Relaxed structures: P42/mnm SnO2(100) on P-3m1 SnS2(0001)

6 cells of SnO2(100) on 8 of SnS2(0001), with [001] along [1-100]; the film is strained by +2.8% and −1.0% in the plane and −1.3% along its normal. The learned potential PET-MAD placed the film on the substrate, for up to three pairs of terminations. DFT then relaxed up to 6 Å on each side of the interface, with the rest of the substrate held and the rest of the film rigid, and the same atoms of each slab alone.

The interface (96 O, 64 S and 80 Sn atoms), relaxed in r2SCAN+rVV10:
240
Lattice="0 6.3461 0 -14.6558 0 0 0 0 56" pbc="T T F"
S -12.822 1.06 7.089
S -9.158 1.06 7.089
S -5.494 1.06 7.089
S -1.83 1.06 7.089
S -14.654 4.234 7.089
S -10.99 4.234 7.089
S -7.326 4.234 7.089
S -3.662 4.234 7.089
Sn -14.654 0.003 8.553
Sn -10.99 0.003 8.553
Sn -7.326 0.003 8.553
Sn -3.662 0.003 8.553
Sn -12.822 3.176 8.553
Sn -9.158 3.176 8.553
Sn -5.494 3.176 8.553
Sn -1.83 3.176 8.553
S -10.992 2.118 10.016
S -7.328 2.118 10.016
S -3.664 2.118 10.016
S 0 2.118 10.016
S -12.824 5.291 10.016
S -9.16 5.291 10.016
S -5.496 5.291 10.016
S -1.832 5.291 10.016
S -12.824 1.058 13.013
S -9.16 1.058 13.013
S -5.496 1.058 13.013
S -1.832 1.058 13.013
S -10.992 4.231 13.013
S -7.328 4.231 13.013
S -3.664 4.231 13.013
S 0 4.231 13.013
Sn -10.992 0 14.477
Sn -7.328 0 14.477
Sn -3.664 0 14.477
Sn 0 0 14.477
Sn -12.824 3.173 14.477
Sn -9.16 3.173 14.477
Sn -5.496 3.173 14.477
Sn -1.832 3.173 14.477
S -10.992 2.115 15.941
S -7.328 2.115 15.941
S -3.664 2.115 15.941
S 0 2.115 15.941
S -12.824 5.288 15.941
S -9.16 5.288 15.941
S -5.496 5.288 15.941
S -1.832 5.288 15.941
S -12.824 1.058 18.942
S -9.16 1.058 18.942
S -5.496 1.058 18.942
S -1.832 1.058 18.942
S -10.992 4.231 18.942
S -7.328 4.231 18.942
S -3.664 4.231 18.942
S 0 4.231 18.942
Sn -10.992 0 20.405
Sn -7.328 0 20.405
Sn -3.664 0 20.405
Sn 0 0 20.405
Sn -12.824 3.173 20.405
Sn -9.16 3.173 20.405
Sn -5.496 3.173 20.405
Sn -1.832 3.173 20.405
S -10.992 2.115 21.869
S -7.328 2.115 21.869
S -3.664 2.115 21.869
S 0 2.115 21.869
S -12.824 5.288 21.869
S -9.16 5.288 21.869
S -5.496 5.288 21.869
S -1.832 5.288 21.869
S -12.833 1.022 24.906
S -5.493 1.05 24.914
S -1.837 1.014 24.901
S -9.17 1.051 24.907
S -10.995 4.205 24.91
S -7.332 4.183 24.899
S -3.679 4.212 24.908
S 0.001 4.229 24.912
Sn -1.838 3.147 26.34
Sn -7.33 6.315 26.338
Sn -12.825 3.141 26.363
Sn -9.165 3.147 26.39
Sn -5.507 3.154 26.393
Sn -11.001 6.325 26.369
Sn -3.666 6.316 26.382
Sn -0.01 6.325 26.397
S -11.017 2.081 27.845
S -3.639 2.085 27.821
S -0.017 2.09 27.802
S -12.811 5.252 27.848
S -9.147 5.261 27.798
S -5.527 5.262 27.824
S -7.335 2.072 27.859
S -1.851 5.246 27.856
O -14.393 0.476 30.36
O -9.515 0.483 30.363
O -4.62 0.472 30.357
O -9.509 3.643 30.359
O -14.391 3.651 30.36
O -4.628 3.655 30.362
Sn -13.773 2.063 31.392
Sn -8.882 2.063 31.393
Sn -4.002 2.064 31.382
Sn -13.767 5.237 31.387
Sn -8.891 5.236 31.385
Sn -3.999 5.237 31.394
O -12.652 0.478 32.243
O -7.765 0.473 32.24
O -2.882 0.478 32.243
O -12.652 3.648 32.244
O -2.881 3.648 32.24
O -7.767 3.652 32.241
O -5.414 2.062 32.844
O -0.528 2.062 32.849
O -10.3 5.235 32.846
O -0.527 5.236 32.847
O -10.295 2.063 32.852
O -5.411 5.236 32.851
Sn -11.265 0.476 33.749
Sn -6.38 0.476 33.748
Sn -1.495 0.476 33.749
Sn -11.265 3.649 33.75
Sn -6.38 3.649 33.748
Sn -1.495 3.65 33.748
O -12.202 2.062 34.674
O -7.318 2.062 34.671
O -2.431 2.063 34.674
O -12.202 5.236 34.673
O -7.317 5.236 34.674
O -2.433 5.236 34.672
O -14.636 0.475 35.151
O -9.749 0.475 35.151
O -4.865 0.476 35.151
O -14.635 3.649 35.15
O -9.75 3.649 35.151
O -4.865 3.648 35.151
Sn -13.713 2.061 36.085
Sn -8.828 2.061 36.085
Sn -3.943 2.061 36.085
Sn -13.713 5.234 36.085
Sn -8.828 5.234 36.085
Sn -3.943 5.234 36.085
O -12.806 0.479 37.038
O -7.92 0.479 37.038
O -3.035 0.479 37.038
O -12.806 3.653 37.038
O -7.92 3.653 37.038
O -3.035 3.653 37.038
O -10.361 2.066 37.478
O -5.476 2.066 37.478
O -0.591 2.066 37.478
O -10.361 5.239 37.478
O -5.476 5.239 37.478
O -0.591 5.239 37.478
Sn -11.271 0.475 38.429
Sn -6.386 0.475 38.429
Sn -1.5 0.475 38.429
Sn -11.271 3.648 38.429
Sn -6.386 3.648 38.429
Sn -1.5 3.648 38.429
O -12.18 2.057 39.381
O -7.295 2.057 39.381
O -2.409 2.057 39.381
O -12.18 5.23 39.381
O -7.295 5.23 39.381
O -2.409 5.23 39.381
O -14.624 0.47 39.823
O -9.738 0.47 39.823
O -4.853 0.47 39.823
O -14.624 3.643 39.823
O -9.738 3.643 39.823
O -4.853 3.643 39.823
Sn -13.713 2.061 40.773
Sn -8.828 2.061 40.773
Sn -3.943 2.061 40.773
Sn -13.713 5.234 40.773
Sn -8.828 5.234 40.773
Sn -3.943 5.234 40.773
O -12.806 0.479 41.726
O -7.92 0.479 41.726
O -3.035 0.479 41.726
O -12.806 3.653 41.726
O -7.92 3.653 41.726
O -3.035 3.653 41.726
O -10.361 2.066 42.167
O -5.476 2.066 42.167
O -0.591 2.066 42.167
O -10.361 5.239 42.167
O -5.476 5.239 42.167
O -0.591 5.239 42.167
Sn -11.271 0.475 43.117
Sn -6.386 0.475 43.117
Sn -1.5 0.475 43.117
Sn -11.271 3.648 43.117
Sn -6.386 3.648 43.117
Sn -1.5 3.648 43.117
O -12.186 2.062 44.057
O -7.3 2.062 44.057
O -2.415 2.062 44.057
O -12.186 5.235 44.057
O -7.3 5.235 44.057
O -2.415 5.235 44.057
O -14.636 0.475 44.524
O -9.751 0.475 44.524
O -4.866 0.475 44.524
O -14.636 3.648 44.524
O -9.751 3.648 44.524
O -4.866 3.648 44.524
Sn -13.709 2.061 45.458
Sn -8.823 2.061 45.458
Sn -3.938 2.061 45.458
Sn -13.709 5.234 45.458
Sn -8.823 5.234 45.458
Sn -3.938 5.234 45.458
O -12.754 0.476 46.371
O -7.868 0.476 46.371
O -2.983 0.476 46.371
O -12.754 3.649 46.371
O -7.868 3.649 46.371
O -2.983 3.649 46.371
O -10.226 2.062 46.945
O -5.34 2.062 46.945
O -0.455 2.062 46.945
O -10.226 5.235 46.945
O -5.34 5.235 46.945
O -0.455 5.235 46.945
Sn -11.325 0.476 47.823
Sn -6.44 0.476 47.823
Sn -1.554 0.476 47.823
Sn -11.325 3.649 47.823
Sn -6.44 3.649 47.823
Sn -1.554 3.649 47.823
O -11.905 2.062 48.874
O -7.02 2.062 48.874
O -2.134 2.062 48.874
O -11.905 5.235 48.874
O -7.02 5.235 48.874
O -2.134 5.235 48.874

The strained slab of P42/mnm SnO2(100) alone (96 O and 48 Sn atoms), relaxed in r2SCAN+rVV10:
144
Lattice="0 6.3461 0 -14.6558 0 0 0 0 32" pbc="T T F"
O -14.367 0.473 6.737
O -9.482 0.473 6.736
O -4.597 0.473 6.736
O -14.367 3.646 6.736
O -9.482 3.646 6.736
O -4.597 3.646 6.736
Sn -13.782 2.06 7.785
Sn -8.896 2.059 7.785
Sn -4.011 2.059 7.785
Sn -13.781 5.232 7.785
Sn -8.896 5.232 7.785
Sn -4.011 5.232 7.785
O -12.673 0.473 8.658
O -7.788 0.473 8.658
O -2.903 0.473 8.658
O -12.673 3.646 8.658
O -7.788 3.646 8.658
O -2.903 3.646 8.658
O -10.318 2.059 9.235
O -5.432 2.059 9.236
O -0.547 2.059 9.236
O -10.317 5.232 9.235
O -5.432 5.232 9.236
O -0.547 5.232 9.236
Sn -11.277 0.473 10.148
Sn -6.391 0.473 10.149
Sn -1.506 0.473 10.148
Sn -11.276 3.646 10.148
Sn -6.391 3.646 10.149
Sn -1.506 3.646 10.148
O -12.204 2.06 11.081
O -7.319 2.06 11.081
O -2.434 2.06 11.081
O -12.204 5.233 11.081
O -7.319 5.232 11.081
O -2.434 5.233 11.081
O -14.64 0.473 11.545
O -9.755 0.472 11.546
O -4.87 0.472 11.546
O -14.64 3.645 11.545
O -9.755 3.646 11.545
O -4.87 3.646 11.546
Sn -13.722 2.059 12.484
Sn -8.837 2.059 12.484
Sn -3.952 2.059 12.484
Sn -13.722 5.232 12.484
Sn -8.837 5.232 12.484
Sn -3.952 5.232 12.484
O -12.815 0.477 13.437
O -7.929 0.477 13.437
O -3.044 0.477 13.437
O -12.815 3.65 13.437
O -7.929 3.65 13.437
O -3.044 3.65 13.437
O -10.37 2.064 13.877
O -5.485 2.064 13.877
O -0.6 2.064 13.877
O -10.37 5.237 13.877
O -5.485 5.237 13.877
O -0.6 5.237 13.877
Sn -11.28 0.472 14.828
Sn -6.395 0.472 14.828
Sn -1.509 0.472 14.828
Sn -11.28 3.645 14.828
Sn -6.395 3.645 14.828
Sn -1.509 3.645 14.828
O -12.189 2.054 15.78
O -7.304 2.054 15.78
O -2.419 2.054 15.78
O -12.189 5.227 15.78
O -7.304 5.227 15.78
O -2.419 5.227 15.78
O -14.633 0.468 16.221
O -9.747 0.468 16.221
O -4.862 0.468 16.221
O -14.633 3.641 16.221
O -9.747 3.641 16.221
O -4.862 3.641 16.221
Sn -13.722 2.059 17.172
Sn -8.837 2.059 17.172
Sn -3.952 2.059 17.172
Sn -13.722 5.232 17.172
Sn -8.837 5.232 17.172
Sn -3.952 5.232 17.172
O -12.815 0.477 18.125
O -7.929 0.477 18.125
O -3.044 0.477 18.125
O -12.815 3.65 18.125
O -7.929 3.65 18.125
O -3.044 3.65 18.125
O -10.37 2.064 18.565
O -5.485 2.064 18.565
O -0.6 2.064 18.565
O -10.37 5.237 18.565
O -5.485 5.237 18.565
O -0.6 5.237 18.565
Sn -11.28 0.472 19.516
Sn -6.395 0.472 19.516
Sn -1.509 0.472 19.516
Sn -11.28 3.645 19.516
Sn -6.395 3.645 19.516
Sn -1.509 3.645 19.516
O -12.195 2.059 20.456
O -7.309 2.059 20.456
O -2.424 2.059 20.456
O -12.195 5.232 20.456
O -7.309 5.232 20.456
O -2.424 5.232 20.456
O -14.645 0.472 20.923
O -9.76 0.472 20.923
O -4.875 0.472 20.923
O -14.645 3.645 20.923
O -9.76 3.645 20.923
O -4.875 3.645 20.923
Sn -13.718 2.059 21.856
Sn -8.832 2.059 21.856
Sn -3.947 2.059 21.856
Sn -13.718 5.232 21.856
Sn -8.832 5.232 21.856
Sn -3.947 5.232 21.856
O -12.763 0.473 22.77
O -7.877 0.473 22.77
O -2.992 0.473 22.77
O -12.763 3.646 22.77
O -7.877 3.646 22.77
O -2.992 3.646 22.77
O -10.235 2.059 23.344
O -5.349 2.059 23.344
O -0.464 2.059 23.344
O -10.235 5.232 23.344
O -5.349 5.232 23.344
O -0.464 5.232 23.344
Sn -11.334 0.473 24.222
Sn -6.449 0.473 24.222
Sn -1.563 0.473 24.222
Sn -11.334 3.646 24.222
Sn -6.449 3.646 24.222
Sn -1.563 3.646 24.222
O -11.914 2.059 25.273
O -7.029 2.059 25.273
O -2.143 2.059 25.273
O -11.914 5.232 25.273
O -7.029 5.232 25.273
O -2.143 5.232 25.273
